Relaxed structures from a DFT study of the reaction O-AlMe2* + NH3 → O-AlMe(NH2)* + CH4 (co-reactant's ligand exchange; following O-H* + AlMe3 → O-AlMe2* + CH4; the grafted Al is bonded to one O and one OH of the surface) on α-cristobalite SiO2(101) with 4.9 single silanols per nm²

They can include metastable forms and reference structures, such as a clean host or a free molecule. Learned potentials proposed many of the starting structures, and made any amorphous part.

A slab (AlCH20NO64Si32), relaxed in r2SCAN+rVV10 with the first 40 atoms held:
119
Lattice="12.8567 0 0 -2.0524 12.6918 0 0 0 25" pbc="T T F"
H 7.08 2.814 6
H 3.353 5.987 6
H -0.375 9.16 6
H 8.755 12.333 6
H 1.73 0.184 6.474
H 10.859 3.357 6.474
H 7.132 6.53 6.474
H 3.405 9.703 6.474
O 5.86 1.102 7.332
O 2.133 4.275 7.332
O 11.262 7.448 7.332
O 7.535 10.621 7.332
Si 6.589 2.542 7.355
Si 2.862 5.715 7.355
Si -0.866 8.888 7.355
Si 8.264 12.061 7.355
Si 2.254 0.295 7.843
O 9.267 0.518 7.774
Si 11.383 3.467 7.843
O 5.539 3.691 7.774
Si 7.656 6.64 7.843
O 1.812 6.864 7.774
Si 3.929 9.813 7.843
O 10.941 10.037 7.774
O 0 2.816 7.898
O 9.129 5.989 7.898
O 5.402 9.162 7.898
O 1.675 12.335 7.898
Si 5.232 0.017 8.345
O 2.383 1.84 8.29
Si 1.505 3.19 8.345
O 11.512 5.013 8.29
Si 10.634 6.363 8.345
O 7.785 8.186 8.29
Si 6.907 9.536 8.345
O 4.058 11.358 8.29
O 7.806 2.577 8.414
O 4.078 5.75 8.414
O 0.351 8.923 8.414
O 9.481 12.096 8.414
Si 9.107 1.72 8.851
O 10.407 2.676 8.865
Si 5.378 4.891 8.852
O 6.679 5.849 8.863
Si 1.649 8.063 8.851
O 2.953 9.019 8.863
Si 10.784 11.237 8.857
O -0.777 12.2 8.861
O 5.223 0.676 9.818
O 1.52 3.847 9.814
O 10.652 7.008 9.822
O 6.913 10.178 9.828
O 5.197 4.307 10.348
O 1.445 7.466 10.336
O 8.925 1.148 10.355
O 10.631 10.66 10.36
O 0.065 2.194 11.237
O 9.177 5.375 11.248
Si 4.543 0.447 11.261
Si 0.839 3.617 11.251
Si 9.975 6.785 11.264
O 5.462 8.538 11.277
Si 6.26 9.943 11.28
O 1.736 11.715 11.261
O 3.541 1.659 11.622
O -0.187 4.821 11.575
O 8.97 8.006 11.59
O 5.245 11.16 11.628
Si 9.415 1.382 11.883
Si 5.668 4.533 11.882
Si 1.928 7.695 11.866
Si -1.75 10.884 11.898
O 7.136 3.921 12.148
O 3.396 7.062 12.096
O 10.877 0.769 12.153
O 9.52 2.948 12.245
O 5.791 6.103 12.232
O 2.067 9.258 12.207
O -0.286 10.288 12.196
O -1.656 12.46 12.244
O 5.749 0.506 12.352
Si 12.43 1.144 12.378
O 2 3.661 12.374
Si 8.68 4.32 12.38
O 11.132 6.803 12.396
Si 4.93 7.46 12.374
O 7.425 9.983 12.401
Si 1.278 10.659 12.429
Si -0.401 5.935 12.736
Si 8.755 9.122 12.748
Si 5.011 12.345 12.69
O 8.355 0.598 12.838
Si 3.314 2.8 12.756
O 4.611 3.764 12.837
O 0.875 6.922 12.826
O 10.026 10.116 12.833
O -0.188 1.823 13.84
O 8.912 4.984 13.849
O 1.665 11.283 13.837
O 5.092 8.093 13.862
O -0.752 5.202 14.148
H 0.721 1.783 14.173
O 2.911 2.152 14.187
H 9.821 4.949 14.18
H 5.981 8.105 14.236
O 8.412 8.403 14.166
O 4.587 11.677 14.156
H -0.341 4.35 14.325
H 8.814 7.548 14.346
H 5.086 10.953 14.571
H 3.523 1.581 14.668
Al 2.846 11.466 15.103
H 5.171 1.307 15.646
H 3.438 9.076 15.559
N 3.436 10.002 15.962
C 4.751 0.424 16.146
H 3.741 0.673 16.484
H 3.417 9.916 16.966
H 5.348 0.317 17.057

A slab (AlCH20NO64Si32), relaxed in r2SCAN+rVV10 with the first 40 atoms held:
119
Lattice="12.8567 0 0 -2.0524 12.6918 0 0 0 25" pbc="T T F"
H 7.08 2.814 6
H 3.353 5.987 6
H -0.375 9.16 6
H 8.755 12.333 6
H 1.73 0.184 6.474
H 10.859 3.357 6.474
H 7.132 6.53 6.474
H 3.405 9.703 6.474
O 5.86 1.102 7.332
O 2.133 4.275 7.332
O 11.262 7.448 7.332
O 7.535 10.621 7.332
Si 6.589 2.542 7.355
Si 2.862 5.715 7.355
Si -0.866 8.888 7.355
Si 8.264 12.061 7.355
Si 2.254 0.294 7.843
O 9.266 0.518 7.774
Si 11.383 3.467 7.843
O 5.539 3.691 7.774
Si 7.656 6.64 7.843
O 1.812 6.864 7.774
Si 3.929 9.813 7.843
O 10.942 10.037 7.774
O 0 2.816 7.898
O 9.129 5.989 7.898
O 5.402 9.162 7.898
O 1.675 12.335 7.898
Si 5.232 0.017 8.345
O 2.383 1.84 8.29
Si 1.505 3.19 8.345
O 11.512 5.013 8.29
Si 10.634 6.363 8.345
O 7.785 8.186 8.29
Si 6.907 9.536 8.345
O 4.058 11.358 8.29
O 7.806 2.577 8.414
O 4.078 5.75 8.414
O 0.351 8.923 8.414
O 9.48 12.096 8.414
Si 9.107 1.719 8.854
O 10.406 2.676 8.865
Si 5.378 4.894 8.857
O 6.68 5.849 8.862
Si 1.65 8.064 8.85
O 2.953 9.02 8.863
Si 10.782 11.236 8.855
O -0.777 12.197 8.861
O 5.225 0.673 9.82
O 1.509 3.843 9.816
O 10.638 7.004 9.826
O 6.935 10.19 9.818
O 1.46 7.465 10.336
O 10.61 10.647 10.348
O 8.934 1.138 10.359
O 5.196 4.344 10.367
O 5.447 8.537 11.215
Si 6.247 9.941 11.245
Si 4.51 0.481 11.254
O 0.017 2.232 11.257
Si 0.824 3.639 11.257
O 9.155 5.384 11.269
Si 9.957 6.793 11.268
O 1.671 11.765 11.252
O 3.549 1.723 11.594
O -0.184 4.867 11.561
O 8.953 8.019 11.587
O 5.216 11.153 11.561
Si 9.394 1.377 11.897
Si 5.634 4.569 11.913
Si 1.914 7.736 11.867
Si 11.074 10.896 11.885
O 10.855 0.79 12.213
O 7.102 3.961 12.194
O 3.383 7.127 12.152
O 2.044 9.309 12.161
O -0.326 10.29 12.192
O -1.682 12.474 12.195
O 9.464 2.944 12.253
O 5.761 6.14 12.282
O 5.717 0.488 12.359
Si 12.42 1.161 12.396
O 1.975 3.679 12.384
Si 8.654 4.333 12.403
O 11.11 6.819 12.403
Si 4.926 7.515 12.371
O 7.385 9.985 12.392
Si 1.232 10.692 12.409
Si 4.98 12.315 12.642
Si -0.409 5.968 12.73
Si 8.726 9.139 12.739
O 8.316 0.571 12.829
Si 3.286 2.811 12.788
O 0.852 6.976 12.825
O 9.986 10.143 12.826
O 4.572 3.806 12.856
O 5.163 8.261 13.81
O 1.611 11.295 13.825
O -0.139 1.794 13.862
O 8.918 4.98 13.873
H 0.791 1.78 14.144
O -0.751 5.233 14.143
O 4.561 11.531 14.079
O 2.926 2.111 14.181
H 9.836 4.956 14.177
H 6.056 8.173 14.173
O 8.366 8.427 14.159
H 4.941 10.645 14.204
H -0.273 4.425 14.36
H 8.826 7.613 14.388
H 3.643 1.553 14.686
Al 2.82 11.662 15.011
H 5.614 1.332 15.171
N 4.812 0.769 15.437
H 3.236 9.333 15.968
H 4.672 0.961 16.424
C 3.051 10.323 16.399
H 2.153 10.222 17.016
H 3.879 10.539 17.08

A slab (AlCH20NO64Si32), relaxed in r2SCAN+rVV10 with the first 40 atoms held:
119
Lattice="12.8567 0 0 -2.0524 12.6918 0 0 0 25" pbc="T T F"
H 7.08 2.814 6
H 3.353 5.987 6
H -0.375 9.16 6
H 8.755 12.333 6
H 1.73 0.184 6.474
H 10.859 3.357 6.474
H 7.132 6.53 6.474
H 3.405 9.703 6.474
O 5.86 1.102 7.332
O 2.133 4.275 7.332
O 11.262 7.448 7.332
O 7.535 10.621 7.332
Si 6.589 2.542 7.355
Si 2.862 5.715 7.355
Si -0.866 8.888 7.355
Si 8.264 12.061 7.355
Si 2.254 0.294 7.843
O 9.266 0.518 7.774
Si 11.383 3.467 7.843
O 5.539 3.691 7.774
Si 7.656 6.64 7.843
O 1.812 6.864 7.774
Si 3.929 9.813 7.843
O 10.942 10.037 7.774
O 0 2.816 7.898
O 9.129 5.989 7.898
O 5.402 9.162 7.898
O 1.675 12.335 7.898
Si 5.232 0.017 8.345
O 2.383 1.84 8.29
Si 1.505 3.19 8.345
O 11.512 5.013 8.29
Si 10.634 6.363 8.345
O 7.785 8.186 8.29
Si 6.907 9.536 8.345
O 4.058 11.358 8.29
O 7.806 2.577 8.414
O 4.078 5.75 8.414
O 0.351 8.923 8.414
O 9.48 12.096 8.414
Si 9.1 1.721 8.845
O 10.41 2.668 8.866
Si 5.376 4.89 8.856
O 6.681 5.844 8.864
Si 1.651 8.07 8.857
O 2.959 9.015 8.863
Si 10.776 11.24 8.852
O -0.775 12.19 8.867
O 5.314 0.64 9.823
O 1.552 3.787 9.846
O 10.678 6.976 9.838
O 6.926 10.163 9.831
O 8.852 1.162 10.336
O 5.168 4.317 10.35
O 1.45 7.55 10.377
O 10.531 10.696 10.355
Si 4.622 0.356 11.248
O 9.217 5.269 11.206
O 1.787 11.631 11.173
O 0.082 2.12 11.264
Si 0.926 3.509 11.301
Si 10.013 6.678 11.271
O 5.548 8.45 11.268
Si 6.294 9.889 11.288
O 3.606 1.573 11.535
O -0.086 4.727 11.642
O 9.004 7.88 11.637
O 5.26 11.071 11.656
Si 9.369 1.323 11.854
Si 5.642 4.472 11.891
Si 1.942 7.757 11.909
Si 11.055 10.835 11.878
O 10.836 0.662 11.975
O -0.321 10.232 12.005
O 7.132 3.867 12.075
O 3.407 7.12 12.111
Si 12.347 1.069 12.34
O 9.531 2.878 12.293
Si 8.667 4.246 12.343
O 5.75 6.031 12.311
O 5.755 0.337 12.407
O 11.16 6.629 12.417
Si 4.959 7.436 12.394
O 2.027 9.297 12.379
O 7.483 9.904 12.385
Si 1.194 10.696 12.372
O -1.721 12.383 12.375
O 2.05 3.454 12.455
O 8.345 0.557 12.829
Si 3.398 2.589 12.791
O 4.626 3.657 12.838
Si -0.311 5.873 12.756
O 0.905 6.925 12.847
Si 8.778 9.02 12.766
Si 5.05 12.214 12.791
O 10.06 10.006 12.853
O 1.284 11.488 13.746
O 12.47 1.699 13.849
O 8.839 4.97 13.802
O 5.111 8.115 13.864
H 12.38 2.653 13.957
O 3.239 1.75 14.129
H 9.692 4.852 14.233
O -0.512 5.119 14.201
H 6.006 8.245 14.2
O 8.463 8.307 14.196
H 8.653 7.363 14.252
O 4.957 11.57 14.27
H 4.448 10.761 14.373
Al 3.286 0.157 14.84
H 0.772 0.651 14.947
H 0.129 5.328 14.883
H -1.033 11.75 15.239
N -0.671 12.678 15.438
H 5.447 0.08 16.193
H 1.266 0.144 16.434
C 2.332 12.676 16.434
H 2.213 11.705 16.927
H 4.162 0.754 17.179
